Relaxed surfaces of TlGeAlSiO6 (I41/a)

Miller indices refer to the conventional cell with roughly a = 13.3 Å, c = 14.0 Å. A slab's termination, or an adsorbate's site, needn't be the most stable one. Unless it was free, the lattice is the bulk crystal's, which may come from another functional.

A (101) slab (16 Al, 16 Ge, 96 O, 16 Si and 16 Tl atoms), relaxed in r2SCAN with the first 90 atoms held:
160
Lattice="11.7971 0 0 4.2033 11.0229 0 0 0 33.3452" pbc="T T F"
O 11.555 4.13 11.415
O 9.47 5.739 11.437
Tl 6.749 10.571 11.614
Si 12.57 2.859 11.688
Al 8.827 7.353 11.652
Si 6.009 1.813 11.955
Tl 4.236 5.123 12.029
Al 13.955 8.341 11.991
O 7.023 0.542 12.228
O 13.311 9.955 12.206
Si 10.344 4.736 12.345
O 12.755 7.113 12.328
O 4.56 1.467 12.553
O 6.635 3.17 12.557
O 9.489 3.511 12.933
O 3.538 7.968 12.964
O 12.704 2.679 13.315
O 8.368 7.662 13.315
O 11.045 5.554 13.593
Al 7.914 3.539 13.695
Si 12.51 6.291 13.685
O 13.65 5.107 13.814
Tl 10.436 9.395 14.106
Tl 10.395 1.01 14.177
Al 4.025 1.5 14.219
O 5.727 6.885 14.233
O 2.94 0.129 14.337
Si 1.733 3.584 14.419
O 7.771 5.07 14.485
Ge 7.454 6.752 14.466
Ge 4.381 7.986 14.454
O 3.224 3.006 14.615
O 4.864 9.65 14.681
O 8.039 2.33 14.958
O 12.519 7.223 15
O 5.405 1.127 15.191
Ge 6.013 10.652 15.545
O 12.691 3.643 15.786
O 3.512 7.339 15.8
Ge 6.863 1.569 15.971
O 8.003 7.341 16.023
O 0.877 0.888 16.236
Al 13.641 7.484 16.319
O 7.609 0.055 16.443
Tl 10.18 5.038 16.395
O 6.766 9.848 16.902
Al 12.531 2.419 17.027
Tl 4.195 4.866 16.95
O 13.498 9.015 17.109
O 6.372 2.562 17.323
Ge 7.512 8.334 17.374
O 10.863 2.564 17.545
O 13.481 6.261 17.559
Ge 12.566 10.274 17.8
O 8.97 8.777 18.154
O 1.856 2.68 18.346
O 6.336 7.573 18.387
O 9.511 0.253 18.664
O 11.151 6.897 18.73
Ge 9.994 1.917 18.892
Ge 6.921 3.151 18.879
O 6.603 4.833 18.86
Si 12.642 6.319 18.926
O 11.435 9.775 19.009
O 8.648 3.018 19.112
Al 10.35 8.403 19.127
Tl 3.939 0.508 19.239
Tl 3.98 8.893 19.169
O 12.522 4.796 19.532
Si 1.865 3.612 19.66
Al 6.461 6.364 19.65
O 3.33 4.349 19.752
O 6.007 2.241 20.03
O 13.468 7.224 20.03
O 10.837 1.936 20.381
O 4.886 6.393 20.412
O 7.74 6.734 20.788
O 9.815 8.436 20.792
O 1.62 2.79 21.017
Si 4.031 5.168 21
O 7.351 9.361 21.117
O 5.267 10.971 21.139
Tl 10.139 4.78 21.316
Al 12.217 1.562 21.354
Si 8.366 8.09 21.39
Al 5.548 2.55 21.694
Si 13.602 7.044 21.657
Tl 11.829 10.355 21.731
O 4.905 4.164 21.908
O 2.82 5.773 21.93
Tl 4.395 2.788 6.017
O 4.121 5.022 6.679
O 7.805 7.188 7.642
Tl 8.051 0.849 7.708
O 5.821 1.525 7.747
O 3.649 7.659 7.907
Ge 4.13 5.894 8.116
O 12.746 3.909 8.62
O 10.193 5.419 8.59
Al 9.188 6.89 8.703
O 10.366 2.474 8.849
O 3.543 2.152 8.919
Tl 12.867 6.999 8.887
Ge 6.638 7.378 8.925
O 10.154 8.325 8.861
Ge 11.083 4.004 8.96
O 15.37 10.573 9.029
Si 4.979 1.385 9.098
O 5.628 5.986 9.069
Ge 3.91 8.882 9.186
Al 2.534 3.515 9.391
O 3.159 5.153 9.384
O 5.696 8.795 9.41
O 9.048 10.774 9.528
Al 10.709 1.032 9.875
Si 10.059 9.535 9.936
O 7.941 7.182 10.129
O 11.593 10.099 10.079
O 5.822 2.023 10.351
O 14.617 8.213 10.375
O 9.114 0.946 10.549
O 11.922 1.526 11.057
O 2.194 3.228 11.083
Si 12.393 10.899 11.279
O 9.61 8.902 11.367
O 4.765 1.001 21.979
Si 6.185 10.027 22.066
O 12.181 6.676 22.262
O 14.25 8.377 22.288
O 5.261 8.957 22.796
O 11.555 1.69 22.97
O 8.553 7.88 22.994
O 6.434 2.721 23.216
O 6.985 10.827 23.267
Si 4.316 0.368 23.409
Al 3.666 8.871 23.471
O 9.53 10.152 23.817
O 8.679 1.108 23.935
O 11.216 4.75 23.961
Al 11.84 6.389 23.954
Ge 10.464 1.021 24.159
Si 9.396 8.519 24.247
O 8.747 3.917 24.276
O 15.005 10.353 24.316
Ge 7.737 2.525 24.421
Ge 3.292 5.899 24.385
O 10.832 7.751 24.426
O 4.221 1.578 24.484
Tl 1.508 2.904 24.458
O 4.009 7.429 24.496
Al 5.187 3.013 24.642
O 13.426 5.994 24.725
O 4.182 4.484 24.755
Ge 10.245 4.009 25.23
O 10.726 2.244 25.438
O 8.554 8.378 25.598
Tl 6.324 9.054 25.637
O 6.57 2.715 25.703
O 10.254 4.881 26.666
Tl 9.98 7.115 27.328

A (100) slab (16 Al, 16 Ge, 96 O, 16 Si and 16 Tl atoms), relaxed in r2SCAN with the first 72 atoms held:
160
Lattice="13.3854 0 0 0 14.0835 0 0 0 27.4017" pbc="T T F"
Al 11.81 5.137 11.403
Al 5.117 8.946 11.403
O 12.739 1.748 11.509
O 6.046 12.335 11.509
O 10.893 3.684 11.733
Ge 4.091 5.94 11.686
Ge 10.783 8.143 11.686
O 4.2 10.399 11.733
Al 1.048 1.617 11.93
O 2.421 5.438 11.859
O 10.744 6.43 11.916
O 4.051 7.653 11.916
O 9.114 8.646 11.859
Al 7.741 12.467 11.93
O 10.231 1.151 12.046
Tl 4.877 1.508 11.982
Tl 11.569 12.576 11.982
O 3.538 12.933 12.046
Tl 8.32 5.029 12.171
Tl 1.627 9.055 12.171
Si 8.609 1.256 12.323
Si 11.417 2.265 12.271
Si 4.724 11.818 12.271
Si 1.916 12.828 12.323
O 13.152 5.137 12.493
O 6.459 8.946 12.493
O 1.378 0.163 12.847
O 5.188 5.125 12.776
O 11.881 8.959 12.776
O 8.071 13.92 12.847
O 1.562 2.909 12.996
Ge 1.332 4.622 12.956
Ge 8.024 9.461 12.956
O 8.255 11.174 12.996
O 8.385 2.37 13.509
O 1.692 11.713 13.509
O 11.694 2.37 13.893
O 5.001 11.713 13.893
O 5.131 2.909 14.406
Ge 5.361 4.622 14.445
Ge 12.054 9.461 14.445
O 11.823 11.174 14.406
O 5.314 0.163 14.555
O 1.505 5.125 14.626
O 8.198 8.959 14.626
O 12.007 13.92 14.555
O 6.926 5.137 14.909
O 0.234 8.946 14.909
Si 11.469 1.256 15.079
Si 8.661 2.265 15.131
Si 1.969 11.818 15.131
Si 4.777 12.828 15.079
Tl 11.758 5.029 15.231
Tl 5.066 9.055 15.231
O 9.847 1.151 15.355
Tl 1.816 1.508 15.42
Tl 8.509 12.576 15.42
O 3.155 12.933 15.355
Al 5.645 1.617 15.472
O 4.272 5.438 15.542
O 9.334 6.43 15.485
O 2.642 7.653 15.485
O 10.964 8.646 15.542
Al 12.337 12.467 15.472
O 9.185 3.684 15.669
Ge 2.602 5.94 15.715
Ge 9.295 8.143 15.715
O 2.492 10.399 15.669
O 7.339 1.748 15.893
O 0.647 12.335 15.893
Al 8.268 5.137 15.999
Al 1.576 8.946 15.999
Tl 0.695 4.25 6.713
Tl 7.388 9.834 6.713
O 11.749 4.284 7.317
O 5.056 9.8 7.317
O 4.868 4.223 7.658
O 11.639 6.966 7.746
O 4.946 7.118 7.746
O 11.56 9.861 7.658
O 3.22 1.832 7.928
O 9.912 12.252 7.928
O 0.485 2.332 8.133
O 7.178 11.751 8.133
Ge 4.612 2.701 8.32
Si 11.421 5.479 8.316
Si 4.728 8.605 8.316
Ge 11.304 11.383 8.32
O 8.199 0.34 8.519
Tl 11.52 2.1 8.539
Tl 4.827 11.983 8.539
O 1.506 13.744 8.519
O 8.29 3.163 8.589
Si 8.373 4.714 8.632
Al 5.333 5.682 8.592
Al 12.026 8.401 8.592
Si 1.68 9.369 8.632
O 1.597 10.92 8.589
O 9.753 5.425 8.672
O 7.103 5.595 8.728
O 0.411 8.489 8.728
O 3.061 8.658 8.672
Ge 1.698 1.351 8.829
Ge 8.391 12.733 8.829
O 5.815 1.849 9.14
O 12.508 12.234 9.14
Al 7.586 1.719 9.318
Al 0.894 12.365 9.318
O 12.168 5.297 9.732
O 5.475 8.787 9.732
O 4.633 5.393 10.143
O 11.325 8.691 10.143
O 2.075 1.628 10.507
O 8.767 12.456 10.507
O 7.822 1.805 11.035
O 1.129 12.278 11.035
O 12.257 1.805 16.366
O 5.564 12.278 16.366
O 4.618 1.628 16.895
O 11.311 12.456 16.895
O 2.06 5.393 17.259
O 8.753 8.691 17.259
O 7.91 5.297 17.67
O 1.218 8.787 17.67
Al 12.492 1.719 18.084
Al 5.799 12.365 18.084
O 0.878 1.849 18.262
O 7.57 12.234 18.262
Ge 4.995 1.351 18.572
Ge 11.688 12.733 18.572
O 10.325 5.425 18.73
O 12.975 5.595 18.674
O 6.282 8.489 18.674
O 3.632 8.658 18.73
O 11.788 3.163 18.813
Si 11.705 4.714 18.769
Al 1.359 5.682 18.81
Al 8.052 8.401 18.81
Si 5.012 9.369 18.769
O 5.095 10.92 18.813
O 11.879 0.34 18.883
Tl 8.558 2.1 18.863
Tl 1.866 11.983 18.863
O 5.187 13.744 18.883
Ge 2.081 2.701 19.081
Si 8.657 5.479 19.086
Si 1.965 8.605 19.086
Ge 8.774 11.383 19.081
O 6.208 2.332 19.269
O 12.901 11.751 19.269
O 3.473 1.832 19.474
O 10.166 12.252 19.474
O 1.825 4.223 19.744
O 8.439 6.966 19.655
O 1.747 7.118 19.655
O 8.518 9.861 19.744
O 8.329 4.284 20.085
O 1.637 9.8 20.085
Tl 5.998 4.25 20.689
Tl 12.69 9.834 20.689

A (001) slab (16 Al, 16 Ge, 96 O, 16 Si and 16 Tl atoms), relaxed in r2SCAN with the first 80 atoms held:
160
Lattice="13.3854 0 0 0 13.3854 0 0 0 29.7064" pbc="T T F"
O 1.968 2.492 11.496
O 11.417 4.2 11.496
O 5.988 8.255 11.944
O 7.397 11.823 11.944
Ge 12.641 8.024 12.434
Ge 0.744 12.054 12.434
O 6.501 1.692 12.483
O 6.885 5.001 12.483
Si 8.123 1.969 12.588
Si 5.262 4.724 12.588
Tl 11.855 1.627 12.84
Tl 1.53 5.066 12.84
O 1.208 0.234 12.949
Al 2.298 1.576 12.949
Al 11.087 5.117 12.949
O 12.178 6.459 12.949
O 0.925 8.198 12.936
O 12.46 11.881 12.936
O 8.885 0.647 13.105
O 3.993 1.154 13.081
O 9.392 5.539 13.081
O 4.5 6.046 13.105
Al 4.922 7.741 13.237
O 3.58 8.831 13.237
O 11.544 9.114 13.249
O 1.841 10.964 13.249
O 9.805 11.247 13.237
Al 8.463 12.337 13.237
Tl 8.412 8.509 13.345
Tl 4.973 11.569 13.345
Si 5.315 1.916 13.598
Si 8.07 4.777 13.598
O 8.347 3.155 13.702
O 5.038 3.538 13.702
Ge 2.015 9.295 13.752
Ge 11.371 10.783 13.752
O 1.784 2.642 14.242
O 11.601 4.051 14.242
O 5.839 8.071 14.69
O 7.547 12.007 14.69
O 5.839 1.378 15.016
O 7.547 5.314 15.016
O 1.784 9.334 15.465
O 11.601 10.744 15.465
Ge 2.015 2.602 15.954
Ge 11.371 4.091 15.954
O 8.347 9.847 16.004
O 5.038 10.231 16.004
Si 5.315 8.609 16.109
Si 8.07 11.469 16.109
Tl 8.412 1.816 16.361
Tl 4.973 4.877 16.361
Al 4.922 1.048 16.47
O 3.58 2.139 16.47
O 11.544 2.421 16.457
O 1.841 4.272 16.457
O 9.805 4.554 16.47
Al 8.463 5.645 16.47
O 8.885 7.339 16.601
O 3.993 7.847 16.626
O 9.392 12.231 16.626
O 4.5 12.739 16.601
O 0.925 1.505 16.77
O 12.46 5.188 16.77
O 1.208 6.926 16.758
Al 2.298 8.268 16.758
Al 11.087 11.81 16.758
O 12.178 13.152 16.758
Tl 11.855 8.32 16.866
Tl 1.53 11.758 16.866
Si 8.123 8.661 17.119
Si 5.262 11.417 17.119
O 6.501 8.385 17.223
O 6.885 11.694 17.223
Ge 12.641 1.332 17.273
Ge 0.744 5.361 17.273
O 5.988 1.562 17.763
O 7.397 5.131 17.763
O 1.968 9.185 18.211
O 11.417 10.893 18.211
Tl 2.036 7.191 6.789
O 8.102 9.808 7.256
O 1.031 5.345 7.551
Tl 10.769 12.109 7.56
O 11.686 0.834 7.842
O 3.272 11.453 8.603
Ge 8.655 9.199 8.686
O 10.225 8.41 8.776
O 2.021 3.233 8.97
O 11.606 3.253 9.027
Si 1.401 4.757 8.969
Si 12.017 1.65 9.14
O 6.233 11.824 9.291
O 11.158 5.836 9.477
O 4.958 9.314 9.527
Al 11.336 7.522 9.632
O 7.658 7.944 9.628
Ge 4.671 11.036 9.553
O 2.585 0.694 9.667
O 2.551 5.702 9.673
O 5.348 6.581 9.686
O 8.561 13.17 9.661
O 0.121 1.593 9.78
Tl 8.308 5.384 9.823
Si 1.67 1.996 9.985
Si 11.935 4.501 10.007
O 0.155 4.782 10.044
O 8.768 10.377 10.047
Al 2.504 12.344 9.962
Tl 5.134 1.069 10.054
Al 4.136 5.519 10.147
Ge 6.013 8.109 10.211
Ge 7.722 11.74 10.23
Al 9.425 1.04 10.357
O 11.097 1.072 10.397
O 12.462 8.182 10.711
O 1.018 11.864 10.729
O 4.006 11.933 10.954
O 8.621 2.354 11.105
O 4.7 4.261 11.147
O 8.621 9.046 18.602
O 4.7 10.954 18.559
O 4.006 5.239 18.752
O 12.463 1.49 18.995
O 1.018 5.171 18.977
Al 9.424 7.733 19.35
O 11.097 7.766 19.309
Ge 6.014 1.416 19.495
Ge 7.723 5.047 19.476
Al 4.137 12.211 19.561
O 8.769 3.685 19.659
Al 2.504 5.651 19.744
Tl 5.135 7.761 19.652
Si 1.67 8.688 19.721
Si 11.937 11.194 19.699
O 0.157 11.475 19.661
O 0.121 8.284 19.926
Tl 8.31 12.078 19.883
O 8.56 6.478 20.046
O 2.585 7.386 20.038
O 2.553 12.394 20.039
O 5.35 13.273 20.02
Al 11.337 0.829 20.075
O 7.659 1.252 20.078
O 4.958 2.621 20.18
Ge 4.671 4.343 20.153
O 11.16 12.529 20.23
O 6.233 5.13 20.415
Si 12.017 8.342 20.566
O 2.02 9.924 20.737
O 11.609 9.945 20.679
Si 1.401 11.448 20.739
O 10.225 1.717 20.93
Ge 8.656 2.507 21.02
O 3.273 4.76 21.103
O 11.685 7.526 21.864
Tl 10.766 5.417 22.149
O 1.027 12.034 22.157
O 8.103 3.115 22.451
Tl 2.04 0.487 22.927

A (110) slab (16 Al, 16 Ge, 96 O, 16 Si and 16 Tl atoms), relaxed in r2SCAN with the first 90 atoms held:
160
Lattice="11.7971 0 0 -3.3905 11.2993 0 0 0 33.1928" pbc="T T F"
Ge 0.14 5.657 11.449
Si 9.119 0.427 11.483
O 9.364 2.014 11.493
O 1.867 5.388 11.454
Tl 3.399 8.757 11.795
Tl 9.211 8.192 11.932
O 6.636 3.636 12.235
Si 6.881 5.222 12.245
O 2.336 0.261 12.274
Ge 0.673 11.292 12.279
Al 10.564 2.932 12.375
O 4.978 1.447 12.47
O 0.147 1.905 12.553
O 8.346 5.521 12.925
O -0.178 6.535 12.883
O 5.738 11.075 12.957
O 5.741 5.94 13.196
Ge 0.991 0.636 13.332
O 6.7 8.384 13.442
O 8.528 10.447 13.467
O 1.222 10.257 13.582
O 9.921 3.575 13.871
Al 6.86 10.077 13.857
Tl 3.358 4.399 14.096
Si 5.861 7.24 14.193
Si 9.047 4.87 14.267
Tl 7.045 1.656 14.364
Al -0.32 6.642 14.603
O 4.37 7.705 14.589
O 1.473 1.293 14.878
O 9.902 6.002 15.018
O -0.445 8.346 14.994
Ge 0.73 9.606 15.128
O 7.836 4.381 15.264
O 0.959 5.854 15.504
O 6.687 6.756 15.536
O 6.717 10.183 15.577
O 2.189 9.163 15.908
O 3.753 2.359 15.99
Al 3.569 8.136 16.085
Ge 2.622 1.065 16.181
O 5.372 4.577 16.226
Si 6.821 5.267 16.216
O -0.015 10.787 16.187
Tl 8.996 8.352 16.528
Tl -0.59 2.948 16.665
O 8.421 0.512 17.006
Si 1.585 6.033 16.977
O 3.034 6.723 16.967
Ge 5.784 10.234 17.012
Al 4.838 3.163 17.107
O 4.654 8.941 17.203
O 6.217 2.136 17.285
O 1.689 1.117 17.616
O 1.72 4.543 17.657
O 7.448 5.445 17.689
O 0.57 6.918 17.928
Ge 7.676 1.693 18.064
O 8.851 2.954 18.199
O -1.495 5.297 18.175
O 6.933 10.006 18.315
O 4.037 3.595 18.604
Al 8.727 4.658 18.59
Tl 1.361 9.643 18.829
Si -0.64 6.43 18.926
Si 2.546 4.059 19
Tl 5.048 6.9 19.096
Al 1.547 1.223 19.336
O -1.514 7.724 19.321
O 7.185 1.042 19.611
O -0.121 0.852 19.726
O 1.707 2.915 19.75
Ge 7.416 10.664 19.861
O 2.665 5.359 19.997
O 2.669 0.224 20.236
O 8.584 4.764 20.31
O 0.06 5.778 20.268
O 8.259 9.394 20.64
O 3.429 9.852 20.723
Al -2.158 8.367 20.818
Ge 7.734 0.007 20.914
Si 1.526 6.077 20.948
O 6.07 11.038 20.919
O 1.77 7.663 20.958
Tl -0.804 3.107 21.26
Tl 5.007 2.542 21.397
Ge 8.267 5.642 21.744
O 6.539 5.911 21.739
O -0.957 9.286 21.7
Si -0.713 10.872 21.71
Tl 4.582 5.916 6.641
O 1.474 3.127 6.908
O 0.554 5.989 7.416
Ge 1.527 4.59 7.631
O -1.281 7.978 7.879
O 6.523 10.483 7.95
O 6.117 6.007 8.201
O 10.924 1.733 8.323
Si 9.787 0.72 8.544
Al -1.663 9.519 8.477
O 8.251 1.184 8.577
Ge 0.179 7.307 8.552
O -0.451 10.665 8.618
O 2.81 4.96 8.74
O 2.598 11.058 8.73
Tl 7.99 4.362 8.818
O 1.414 8.483 8.759
Al 1.159 10.195 9.18
O 8.635 9.601 9.27
Si 7.039 9.723 9.302
Tl 1.308 1.755 9.364
Si 6.932 0.783 9.498
Al 5.868 6.76 9.727
O 6.249 8.479 9.837
O 6.185 2.151 9.887
O -0.348 6.667 10.095
O 6.723 11.132 10.244
Ge 3.279 5.165 10.445
O 4.238 6.603 10.403
O 7.63 0.097 10.848
O 6.96 5.904 10.799
O 1.107 10.319 10.929
O 4.057 3.76 11.036
Al 5.433 2.729 11.344
O -0.728 4.197 11.281
Al 2.974 8.571 21.849
O 9.135 7.102 21.912
O 4.349 7.54 22.157
O 7.299 0.981 22.264
O 0.776 11.203 22.345
O 1.446 5.395 22.393
Ge 5.128 6.134 22.747
O 4.169 4.696 22.79
O 1.684 0.168 22.949
O 8.755 4.633 23.098
O 2.222 9.149 23.306
O 2.158 2.821 23.356
Al 2.538 4.539 23.465
Si 1.475 10.516 23.695
Tl 7.099 9.544 23.829
Si 1.368 1.576 23.891
O -0.229 1.698 23.923
Al 7.248 1.104 24.013
O 6.993 2.816 24.434
Tl 0.416 6.937 24.375
O 5.808 0.241 24.463
O 5.597 6.339 24.453
O 8.857 0.635 24.575
Ge 8.228 3.992 24.641
O 0.155 10.115 24.616
Si -1.38 10.579 24.649
Al 10.07 1.78 24.716
O -2.518 9.566 24.869
O 2.29 5.293 24.992
O 1.884 0.816 25.243
O 9.688 3.321 25.314
Ge 6.88 6.709 25.561
O 7.852 5.311 25.776
O 6.932 8.172 26.284
Tl 3.824 5.384 26.552
